Relaxed structures: P63/mmc Mo2GaC(0001) on Pnma Cs2S(100)

14 cells of Mo2GaC(0001) on 2 of Cs2S(100), with [1-100] along [010]; the film is strained by +1.5% and −2.3% in the plane and +0.6% along its normal. The learned potential PET-MAD placed the film on the substrate, for up to three pairs of terminations. DFT then relaxed up to 6 Å on each side of the interface, with the rest of the substrate held and the rest of the film rigid, and the same atoms of each slab alone.

The interface (28 C, 40 Cs, 28 Ga, 56 Mo and 20 S atoms), relaxed in r2SCAN+rVV10:
172
Lattice="5.354 0 0 0 20.8297 0 0 0 48" pbc="T T F"
Cs 1.345 7.256 6.897
Cs 1.345 17.671 6.897
Cs 1.335 1.041 7.233
Cs 1.335 11.456 7.233
S 4.008 9.224 8.303
S 4.008 19.639 8.303
S 1.339 4.094 8.553
S 1.339 14.509 8.553
Cs 4.019 5.867 9.436
Cs 4.019 16.282 9.436
Cs 4.017 1.847 10.248
Cs 4.017 12.262 10.248
Cs 1.342 8.659 10.792
Cs 1.342 19.074 10.792
Cs 1.342 4.43 11.974
Cs 1.342 14.845 11.974
S 1.339 1.16 12.7
S 1.339 11.575 12.7
S 4.016 6.367 12.832
S 4.016 16.782 12.832
Cs 4.016 9.656 13.628
Cs 4.016 20.071 13.628
Cs 4.016 3.384 14.664
Cs 4.016 13.799 14.664
Cs 1.339 7.031 15.103
Cs 1.339 17.445 15.103
Cs 1.339 0.759 16.139
Cs 1.339 11.173 16.139
S 1.339 4.048 16.935
S 1.339 14.463 16.935
S 4.016 9.255 17.067
S 4.016 19.67 17.067
Cs 4.016 5.966 17.862
Cs 4.016 16.381 17.862
Cs 4.016 1.823 18.898
Cs 4.016 12.238 18.898
Cs 1.339 8.592 19.337
Cs 1.339 19.006 19.337
Cs 1.339 4.449 20.374
Cs 1.339 14.864 20.374
S 1.339 1.16 21.169
S 1.339 11.575 21.169
S 4.016 6.367 21.301
S 4.016 16.782 21.301
Cs 4.019 9.633 22.02
Cs 4.023 20.047 22.044
Cs 4.044 3.429 23.125
Cs 4.013 13.855 23.085
Cs 1.361 7.028 23.774
Cs 1.354 17.466 23.771
Cs 1.387 0.589 24.607
Cs 1.296 10.999 24.583
S 3.971 9.191 25.372
S 4.063 19.651 25.442
S 1.338 14.41 25.482
S 1.402 3.937 25.553
Cs 4.06 6.073 26.572
Cs 4.045 16.545 26.621
Cs 3.972 12.493 26.739
Cs 4.088 2.034 26.843
Mo 1.526 0.511 30.134
Mo 4.21 2.006 30.15
Mo 1.522 3.498 30.115
Mo 1.526 6.454 30.144
Mo 4.198 7.954 30.139
Mo 1.524 9.437 30.129
Mo 1.518 15.365 30.127
Mo 1.523 18.365 30.122
Mo 4.203 19.855 30.11
Mo 4.201 4.972 30.16
Mo 4.201 10.927 30.158
Mo 1.525 12.423 30.155
Mo 4.201 13.902 30.177
Mo 4.207 16.857 30.152
C 3.307 0.501 31.247
C 0.631 7.951 31.244
C 0.647 16.877 31.241
C 3.304 18.368 31.232
C 0.623 19.848 31.238
C 0.646 2.001 31.25
C 3.292 3.487 31.26
C 0.635 4.971 31.261
C 3.306 6.469 31.264
C 3.295 9.434 31.256
C 0.638 10.919 31.253
C 3.304 12.407 31.282
C 0.634 13.901 31.28
C 3.288 15.389 31.269
Mo 5.103 0.506 32.448
Mo 5.101 18.365 32.442
Mo 2.422 19.848 32.449
Mo 2.423 1.994 32.455
Mo 5.103 3.482 32.459
Mo 2.419 4.974 32.464
Mo 5.103 6.465 32.457
Mo 2.418 7.95 32.461
Mo 5.103 9.433 32.453
Mo 2.419 10.916 32.468
Mo 5.106 12.406 32.469
Mo 2.418 13.901 32.477
Mo 5.102 15.4 32.462
Mo 2.422 16.886 32.452
Ga 1.498 0.509 34.546
Ga 4.175 1.997 34.546
Ga 1.498 3.485 34.546
Ga 4.175 4.973 34.546
Ga 1.498 6.46 34.546
Ga 4.175 7.948 34.546
Ga 1.498 9.436 34.546
Ga 4.175 10.924 34.546
Ga 1.498 12.412 34.546
Ga 4.175 13.9 34.546
Ga 1.498 15.387 34.546
Ga 4.175 16.875 34.546
Ga 1.498 18.363 34.546
Ga 4.175 19.851 34.546
Mo 5.084 0.511 36.65
Mo 2.407 1.999 36.65
Mo 5.084 3.487 36.65
Mo 2.407 4.974 36.65
Mo 5.084 6.462 36.65
Mo 2.407 7.95 36.65
Mo 5.084 9.438 36.65
Mo 2.407 10.926 36.65
Mo 5.084 12.414 36.65
Mo 2.407 13.901 36.65
Mo 5.084 15.389 36.65
Mo 2.407 16.877 36.65
Mo 5.084 18.365 36.65
Mo 2.407 19.853 36.65
C 3.314 0.511 37.843
C 0.637 1.999 37.843
C 3.314 3.487 37.843
C 0.637 4.975 37.843
C 3.314 6.463 37.843
C 0.637 7.95 37.843
C 3.314 9.438 37.843
C 0.637 10.926 37.843
C 3.314 12.414 37.843
C 0.637 13.902 37.843
C 3.314 15.389 37.843
C 0.637 16.877 37.843
C 3.314 18.365 37.843
C 0.637 19.853 37.843
Mo 1.55 0.513 39.015
Mo 4.227 2.001 39.015
Mo 1.55 3.488 39.015
Mo 4.227 4.976 39.015
Mo 1.55 6.464 39.015
Mo 4.227 7.952 39.015
Mo 1.55 9.44 39.015
Mo 4.227 10.927 39.015
Mo 1.55 12.415 39.015
Mo 4.227 13.903 39.015
Mo 1.55 15.391 39.015
Mo 4.227 16.879 39.015
Mo 1.55 18.367 39.015
Mo 4.227 19.855 39.015
Ga 5.125 0.515 41.11
Ga 2.447 2.003 41.11
Ga 5.125 3.491 41.11
Ga 2.447 4.978 41.11
Ga 5.125 6.466 41.11
Ga 2.447 7.954 41.11
Ga 5.125 9.442 41.11
Ga 2.447 10.93 41.11
Ga 5.125 12.418 41.11
Ga 2.447 13.905 41.11
Ga 5.125 15.393 41.11
Ga 2.447 16.881 41.11
Ga 5.125 18.369 41.11
Ga 2.447 19.857 41.11

The strained slab of P63/mmc Mo2GaC(0001) alone (28 C, 28 Ga and 56 Mo atoms), relaxed in r2SCAN+rVV10:
112
Lattice="5.354 0 0 0 20.8297 0 0 0 25.6" pbc="T T F"
Mo 1.57 0.509 7.338
Mo 4.247 1.997 7.338
Mo 1.57 3.484 7.338
Mo 4.247 4.972 7.338
Mo 1.57 6.46 7.338
Mo 4.247 7.948 7.338
Mo 1.57 9.436 7.338
Mo 4.247 10.924 7.338
Mo 1.57 12.411 7.338
Mo 4.247 13.899 7.338
Mo 1.57 15.387 7.338
Mo 4.247 16.875 7.338
Mo 1.57 18.363 7.338
Mo 4.247 19.851 7.338
C 3.351 0.509 8.449
C 0.674 1.996 8.449
C 3.351 3.484 8.449
C 0.674 4.972 8.449
C 3.351 6.46 8.449
C 0.674 7.948 8.449
C 3.351 9.436 8.449
C 0.674 10.923 8.449
C 3.351 12.411 8.449
C 0.674 13.899 8.449
C 3.351 15.387 8.449
C 0.674 16.875 8.449
C 3.351 18.363 8.449
C 0.674 19.85 8.449
Mo 5.144 0.509 9.656
Mo 2.467 1.997 9.656
Mo 5.144 3.484 9.656
Mo 2.467 4.972 9.656
Mo 5.144 6.46 9.656
Mo 2.467 7.948 9.656
Mo 5.144 9.436 9.656
Mo 2.467 10.924 9.656
Mo 5.144 12.411 9.656
Mo 2.467 13.899 9.656
Mo 5.144 15.387 9.656
Mo 2.467 16.875 9.656
Mo 5.144 18.363 9.656
Mo 2.467 19.851 9.656
Ga 1.542 0.508 11.74
Ga 4.219 1.996 11.74
Ga 1.542 3.484 11.74
Ga 4.219 4.972 11.74
Ga 1.542 6.459 11.74
Ga 4.219 7.947 11.74
Ga 1.542 9.435 11.74
Ga 4.219 10.923 11.74
Ga 1.542 12.411 11.74
Ga 4.219 13.899 11.74
Ga 1.542 15.386 11.74
Ga 4.219 16.874 11.74
Ga 1.542 18.362 11.74
Ga 4.219 19.85 11.74
Mo 5.128 0.51 13.845
Mo 2.451 1.998 13.845
Mo 5.128 3.486 13.845
Mo 2.451 4.973 13.845
Mo 5.128 6.461 13.845
Mo 2.451 7.949 13.845
Mo 5.128 9.437 13.845
Mo 2.451 10.925 13.845
Mo 5.128 12.413 13.845
Mo 2.451 13.9 13.845
Mo 5.128 15.388 13.845
Mo 2.451 16.876 13.845
Mo 5.128 18.364 13.845
Mo 2.451 19.852 13.845
C 3.359 0.51 15.037
C 0.682 1.998 15.037
C 3.359 3.486 15.037
C 0.682 4.974 15.037
C 3.359 6.462 15.037
C 0.682 7.949 15.037
C 3.359 9.437 15.037
C 0.682 10.925 15.037
C 3.359 12.413 15.037
C 0.682 13.901 15.037
C 3.359 15.389 15.037
C 0.682 16.876 15.037
C 3.359 18.364 15.037
C 0.682 19.852 15.037
Mo 1.595 0.512 16.209
Mo 4.272 2 16.209
Mo 1.595 3.487 16.209
Mo 4.272 4.975 16.209
Mo 1.595 6.463 16.209
Mo 4.272 7.951 16.209
Mo 1.595 9.439 16.209
Mo 4.272 10.927 16.209
Mo 1.595 12.414 16.209
Mo 4.272 13.902 16.209
Mo 1.595 15.39 16.209
Mo 4.272 16.878 16.209
Mo 1.595 18.366 16.209
Mo 4.272 19.854 16.209
Ga 5.169 0.514 18.305
Ga 2.492 2.002 18.305
Ga 5.169 3.49 18.305
Ga 2.492 4.977 18.305
Ga 5.169 6.465 18.305
Ga 2.492 7.953 18.305
Ga 5.169 9.441 18.305
Ga 2.492 10.929 18.305
Ga 5.169 12.417 18.305
Ga 2.492 13.904 18.305
Ga 5.169 15.392 18.305
Ga 2.492 16.88 18.305
Ga 5.169 18.368 18.305
Ga 2.492 19.856 18.305

The interface (28 C, 40 Cs, 28 Ga, 56 Mo and 20 S atoms), relaxed in r2SCAN+rVV10:
172
Lattice="5.354 0 0 0 20.8297 0 0 0 48" pbc="T T F"
Cs 4.019 3.322 6.573
Cs 4.019 13.737 6.573
Cs 1.341 0.136 7.44
Cs 1.341 10.551 7.44
S 1.337 3.793 8.448
S 1.337 14.208 8.448
S 4.013 9.387 8.924
S 4.013 19.802 8.924
Cs 4.021 6.098 9.369
Cs 4.021 16.513 9.369
Cs 4.018 1.869 10.564
Cs 4.018 12.284 10.564
Cs 1.34 8.602 11.09
Cs 1.34 19.017 11.09
Cs 1.344 4.422 11.944
Cs 1.344 14.837 11.944
S 1.339 1.16 12.826
S 1.339 11.575 12.826
S 4.016 6.367 12.958
S 4.016 16.782 12.958
Cs 4.016 9.656 13.753
Cs 4.016 20.071 13.753
Cs 4.016 3.384 14.79
Cs 4.016 13.799 14.79
Cs 1.339 7.031 15.228
Cs 1.339 17.445 15.228
Cs 1.339 0.759 16.265
Cs 1.339 11.173 16.265
S 1.339 4.048 17.06
S 1.339 14.463 17.06
S 4.016 9.255 17.192
S 4.016 19.67 17.192
Cs 4.016 5.966 17.988
Cs 4.016 16.381 17.988
Cs 4.016 1.823 19.024
Cs 4.016 12.238 19.024
Cs 1.339 8.592 19.463
Cs 1.339 19.006 19.463
Cs 1.339 4.449 20.499
Cs 1.339 14.864 20.499
S 1.339 1.16 21.295
S 1.339 11.575 21.295
S 4.016 6.367 21.427
S 4.016 16.782 21.427
Cs 4.016 9.657 22.162
Cs 4.016 20.156 22.405
Cs 4.018 13.851 23.173
Cs 4.016 3.312 23.252
Cs 1.34 7.114 23.63
Cs 1.339 17.58 23.556
Cs 1.34 11.388 24.839
S 1.344 14.712 25.219
S 1.339 4.227 25.279
S 4.013 9.062 25.47
S 4.022 19.357 25.739
Cs 1.345 0.934 25.894
Cs 4.015 5.48 26.817
Cs 4.022 15.345 26.997
Cs 1.344 18.128 27.288
Cs 1.331 8.662 27.371
Mo 1.334 0.192 30.687
Mo 4.011 1.677 30.677
Mo 1.332 3.16 30.677
Mo 4.013 4.647 30.694
Mo 1.333 6.128 30.705
Mo 4.015 7.618 30.707
Mo 1.34 9.11 30.709
Mo 4.013 10.606 30.691
Mo 1.333 12.094 30.692
Mo 4.01 13.572 30.699
Mo 1.336 15.057 30.695
Mo 4.015 16.548 30.702
Mo 1.339 18.033 30.696
Mo 4.015 19.532 30.668
C 3.119 0.184 31.792
C 0.437 1.677 31.8
C 3.111 3.158 31.799
C 0.437 4.64 31.811
C 3.117 6.132 31.815
C 0.441 7.617 31.82
C 3.126 9.116 31.812
C 0.437 10.606 31.808
C 3.111 12.087 31.811
C 0.437 13.575 31.815
C 3.115 15.061 31.813
C 0.442 16.546 31.813
C 3.126 18.048 31.802
C 0.436 19.532 31.797
Mo 4.907 0.188 33.006
Mo 2.232 1.67 33.007
Mo 4.905 3.156 33.013
Mo 2.231 4.641 33.015
Mo 4.907 6.129 33.022
Mo 2.235 7.623 33.019
Mo 4.911 9.114 33.018
Mo 2.232 10.601 33.015
Mo 4.906 12.089 33.018
Mo 2.229 13.575 33.019
Mo 4.907 15.064 33.02
Mo 2.234 16.556 33.014
Mo 4.912 18.045 33.01
Mo 2.233 19.531 33.007
Ga 1.308 0.186 35.099
Ga 3.985 1.673 35.099
Ga 1.308 3.161 35.099
Ga 3.985 4.649 35.099
Ga 1.308 6.137 35.099
Ga 3.985 7.625 35.099
Ga 1.308 9.113 35.099
Ga 3.985 10.601 35.099
Ga 1.308 12.088 35.099
Ga 3.985 13.576 35.099
Ga 1.308 15.064 35.099
Ga 3.985 16.552 35.099
Ga 1.308 18.04 35.099
Ga 3.985 19.527 35.099
Mo 4.894 0.188 37.204
Mo 2.217 1.675 37.204
Mo 4.894 3.163 37.204
Mo 2.217 4.651 37.204
Mo 4.894 6.139 37.204
Mo 2.217 7.627 37.204
Mo 4.894 9.114 37.204
Mo 2.217 10.602 37.204
Mo 4.894 12.09 37.204
Mo 2.217 13.578 37.204
Mo 4.894 15.066 37.204
Mo 2.217 16.554 37.204
Mo 4.894 18.041 37.204
Mo 2.217 19.529 37.204
C 3.124 0.188 38.396
C 0.447 1.675 38.396
C 3.124 3.163 38.396
C 0.447 4.651 38.396
C 3.124 6.139 38.396
C 0.447 7.627 38.396
C 3.124 9.115 38.396
C 0.447 10.602 38.396
C 3.124 12.09 38.396
C 0.447 13.578 38.396
C 3.124 15.066 38.396
C 0.447 16.554 38.396
C 3.124 18.042 38.396
C 0.447 19.529 38.396
Mo 1.36 0.189 39.569
Mo 4.037 1.677 39.569
Mo 1.36 3.165 39.569
Mo 4.037 4.653 39.569
Mo 1.36 6.141 39.569
Mo 4.037 7.628 39.569
Mo 1.36 9.116 39.569
Mo 4.037 10.604 39.569
Mo 1.36 12.092 39.569
Mo 4.037 13.58 39.569
Mo 1.36 15.068 39.569
Mo 4.037 16.555 39.569
Mo 1.36 18.043 39.569
Mo 4.037 19.531 39.569
Ga 4.934 0.192 41.664
Ga 2.257 1.679 41.664
Ga 4.934 3.167 41.664
Ga 2.257 4.655 41.664
Ga 4.934 6.143 41.664
Ga 2.257 7.631 41.664
Ga 4.934 9.118 41.664
Ga 2.257 10.606 41.664
Ga 4.934 12.094 41.664
Ga 2.257 13.582 41.664
Ga 4.934 15.07 41.664
Ga 2.257 16.558 41.664
Ga 4.934 18.046 41.664
Ga 2.257 19.533 41.664

The interface (28 C, 40 Cs, 28 Ga, 56 Mo and 20 S atoms), relaxed in r2SCAN+rVV10:
172
Lattice="5.354 0 0 0 20.8297 0 0 0 50.4" pbc="T T F"
Cs 4.019 3.322 7.349
Cs 4.019 13.737 7.349
Cs 1.341 0.136 8.216
Cs 1.341 10.551 8.216
S 1.337 3.793 9.224
S 1.337 14.208 9.224
S 4.013 9.387 9.7
S 4.013 19.802 9.7
Cs 4.021 6.098 10.145
Cs 4.021 16.513 10.145
Cs 4.018 1.869 11.341
Cs 4.018 12.284 11.341
Cs 1.34 8.602 11.866
Cs 1.34 19.017 11.866
Cs 1.344 4.422 12.72
Cs 1.344 14.837 12.72
S 1.339 1.16 13.602
S 1.339 11.575 13.602
S 4.016 6.367 13.734
S 4.016 16.782 13.734
Cs 4.016 9.656 14.53
Cs 4.016 20.071 14.53
Cs 4.016 3.384 15.566
Cs 4.016 13.799 15.566
Cs 1.339 7.031 16.005
Cs 1.339 17.445 16.005
Cs 1.339 0.759 17.041
Cs 1.339 11.173 17.041
S 1.339 4.048 17.836
S 1.339 14.463 17.836
S 4.016 9.255 17.968
S 4.016 19.67 17.968
Cs 4.016 5.966 18.764
Cs 4.016 16.381 18.764
Cs 4.016 1.823 19.8
Cs 4.016 12.238 19.8
Cs 1.339 8.592 20.239
Cs 1.339 19.006 20.239
Cs 1.339 4.449 21.275
Cs 1.339 14.864 21.275
S 1.339 1.16 22.071
S 1.339 11.575 22.071
S 4.016 6.367 22.203
S 4.016 16.782 22.203
Cs 4.014 9.665 23.059
Cs 4.017 20.088 23.064
Cs 4.011 3.426 24.063
Cs 4.02 13.881 24.08
Cs 1.333 7.064 24.484
Cs 1.342 17.471 24.47
Cs 1.334 11.24 25.864
Cs 1.345 0.829 25.983
S 1.326 4.196 26.189
S 1.354 14.612 26.207
S 4.004 8.916 26.386
S 4.033 19.334 26.373
Cs 4.001 4.979 27.985
Cs 4.036 15.227 28.059
Cs 1.362 18.382 28.213
Cs 1.331 8.097 28.279
Ga 4.074 10.938 31.747
Ga 1.373 15.776 31.739
Ga 4.057 17.107 31.723
Ga 1.374 0.433 31.765
Ga 3.902 1.953 31.787
Ga 1.246 3.905 31.757
Ga 4.089 5.338 31.777
Ga 1.402 6.573 31.766
Ga 3.941 8.011 31.76
Ga 1.302 9.608 31.804
Ga 1.314 12.359 31.76
Ga 3.882 14.22 31.807
Ga 4.034 19.849 31.754
Ga 1.313 18.48 31.857
Mo 4.954 0.611 33.908
Mo 2.243 2.136 33.857
Mo 4.933 3.642 33.874
Mo 4.939 12.551 33.877
Mo 2.236 14.056 33.879
Mo 4.955 15.572 33.926
Mo 2.289 5.144 33.962
Mo 4.965 6.626 33.988
Mo 2.266 8.088 33.967
Mo 4.94 9.546 33.962
Mo 2.281 11.042 33.95
Mo 2.289 17.045 33.996
Mo 4.954 18.5 34.013
Mo 2.287 19.961 33.987
C 0.476 2.143 35.041
C 3.167 0.668 35.076
C 3.165 3.614 35.059
C 0.496 5.106 35.103
C 3.183 6.609 35.143
C 3.171 9.573 35.132
C 0.488 11.069 35.088
C 3.167 12.568 35.057
C 0.472 14.042 35.061
C 3.17 15.517 35.092
C 0.505 19.998 35.141
C 0.5 8.096 35.152
C 0.509 17.014 35.151
C 3.185 18.506 35.179
Mo 4.056 2.143 36.246
Mo 1.39 0.681 36.27
Mo 1.381 3.61 36.255
Mo 4.08 5.09 36.287
Mo 1.405 6.595 36.313
Mo 4.062 8.097 36.323
Mo 1.39 9.592 36.303
Mo 4.075 11.087 36.275
Mo 1.381 12.564 36.254
Mo 4.055 14.036 36.256
Mo 1.392 15.503 36.286
Mo 4.081 16.994 36.319
Mo 1.401 18.509 36.335
Mo 4.077 20.023 36.31
Ga 4.982 0.651 38.385
Ga 2.305 2.139 38.385
Ga 4.982 3.627 38.385
Ga 2.305 5.114 38.385
Ga 4.982 6.602 38.385
Ga 2.305 8.09 38.385
Ga 4.982 9.578 38.385
Ga 2.305 11.066 38.385
Ga 4.982 12.554 38.385
Ga 2.305 14.041 38.385
Ga 4.982 15.529 38.385
Ga 2.305 17.017 38.385
Ga 4.982 18.505 38.385
Ga 2.305 19.993 38.385
Mo 1.391 0.655 40.476
Mo 4.068 2.143 40.476
Mo 1.391 3.631 40.476
Mo 4.068 5.119 40.476
Mo 1.391 6.607 40.476
Mo 4.068 8.095 40.476
Mo 1.391 9.582 40.476
Mo 4.068 11.07 40.476
Mo 1.391 12.558 40.476
Mo 4.068 14.046 40.476
Mo 1.391 15.534 40.476
Mo 4.068 17.021 40.476
Mo 1.391 18.509 40.476
Mo 4.068 19.997 40.476
C 3.171 0.657 41.72
C 0.494 2.144 41.72
C 3.171 3.632 41.72
C 0.494 5.12 41.72
C 3.171 6.608 41.72
C 0.494 8.096 41.72
C 3.171 9.584 41.72
C 0.494 11.071 41.72
C 3.171 12.559 41.72
C 0.494 14.047 41.72
C 3.171 15.535 41.72
C 0.494 17.023 41.72
C 3.171 18.511 41.72
C 0.494 19.998 41.72
Mo 4.952 0.655 42.83
Mo 2.276 2.143 42.83
Mo 4.952 3.631 42.83
Mo 2.276 5.118 42.83
Mo 4.952 6.606 42.83
Mo 2.276 8.094 42.83
Mo 4.952 9.582 42.83
Mo 2.276 11.07 42.83
Mo 4.952 12.557 42.83
Mo 2.276 14.045 42.83
Mo 4.952 15.533 42.83
Mo 2.276 17.021 42.83
Mo 4.952 18.509 42.83
Mo 2.276 19.997 42.83

The strained slab of P63/mmc Mo2GaC(0001) alone (28 C, 28 Ga and 56 Mo atoms), relaxed in r2SCAN+rVV10:
112
Lattice="5.354 0 0 0 20.8297 0 0 0 25.6" pbc="T T F"
Ga 1.338 0.67 7.258
Ga 4.015 2.158 7.258
Ga 1.338 3.646 7.258
Ga 4.015 5.133 7.258
Ga 1.338 6.621 7.258
Ga 4.015 8.109 7.258
Ga 1.338 9.597 7.258
Ga 4.015 11.085 7.258
Ga 1.338 12.573 7.258
Ga 4.015 14.06 7.258
Ga 1.338 15.548 7.258
Ga 4.015 17.036 7.258
Ga 1.338 18.524 7.258
Ga 4.015 20.012 7.258
Mo 4.957 0.671 9.413
Mo 2.28 2.159 9.413
Mo 4.957 3.646 9.413
Mo 2.28 5.134 9.413
Mo 4.957 6.622 9.413
Mo 2.28 8.11 9.413
Mo 4.957 9.598 9.413
Mo 2.28 11.085 9.413
Mo 4.957 12.573 9.413
Mo 2.28 14.061 9.413
Mo 4.957 15.549 9.413
Mo 2.28 17.037 9.413
Mo 4.957 18.525 9.413
Mo 2.28 20.012 9.413
C 3.181 0.67 10.582
C 0.504 2.158 10.582
C 3.181 3.646 10.582
C 0.504 5.134 10.582
C 3.181 6.622 10.582
C 0.504 8.11 10.582
C 3.181 9.598 10.582
C 0.504 11.085 10.582
C 3.181 12.573 10.582
C 0.504 14.061 10.582
C 3.181 15.549 10.582
C 0.504 17.037 10.582
C 3.181 18.524 10.582
C 0.504 20.012 10.582
Mo 1.402 0.671 11.761
Mo 4.079 2.159 11.761
Mo 1.402 3.646 11.761
Mo 4.079 5.134 11.761
Mo 1.402 6.622 11.761
Mo 4.079 8.11 11.761
Mo 1.402 9.598 11.761
Mo 4.079 11.085 11.761
Mo 1.402 12.573 11.761
Mo 4.079 14.061 11.761
Mo 1.402 15.549 11.761
Mo 4.079 17.037 11.761
Mo 1.402 18.525 11.761
Mo 4.079 20.012 11.761
Ga 4.99 0.669 13.858
Ga 2.313 2.157 13.858
Ga 4.99 3.645 13.858
Ga 2.313 5.133 13.858
Ga 4.99 6.62 13.858
Ga 2.313 8.108 13.858
Ga 4.99 9.596 13.858
Ga 2.313 11.084 13.858
Ga 4.99 12.572 13.858
Ga 2.313 14.06 13.858
Ga 4.99 15.547 13.858
Ga 2.313 17.035 13.858
Ga 4.99 18.523 13.858
Ga 2.313 20.011 13.858
Mo 1.398 0.674 15.949
Mo 4.075 2.161 15.949
Mo 1.398 3.649 15.949
Mo 4.075 5.137 15.949
Mo 1.398 6.625 15.949
Mo 4.075 8.113 15.949
Mo 1.398 9.601 15.949
Mo 4.075 11.088 15.949
Mo 1.398 12.576 15.949
Mo 4.075 14.064 15.949
Mo 1.398 15.552 15.949
Mo 4.075 17.04 15.949
Mo 1.398 18.527 15.949
Mo 4.075 20.015 15.949
C 3.179 0.675 17.193
C 0.502 2.163 17.193
C 3.179 3.651 17.193
C 0.502 5.138 17.193
C 3.179 6.626 17.193
C 0.502 8.114 17.193
C 3.179 9.602 17.193
C 0.502 11.09 17.193
C 3.179 12.578 17.193
C 0.502 14.065 17.193
C 3.179 15.553 17.193
C 0.502 17.041 17.193
C 3.179 18.529 17.193
C 0.502 20.017 17.193
Mo 4.96 0.673 18.303
Mo 2.283 2.161 18.303
Mo 4.96 3.649 18.303
Mo 2.283 5.136 18.303
Mo 4.96 6.624 18.303
Mo 2.283 8.112 18.303
Mo 4.96 9.6 18.303
Mo 2.283 11.088 18.303
Mo 4.96 12.576 18.303
Mo 2.283 14.063 18.303
Mo 4.96 15.551 18.303
Mo 2.283 17.039 18.303
Mo 4.96 18.527 18.303
Mo 2.283 20.015 18.303
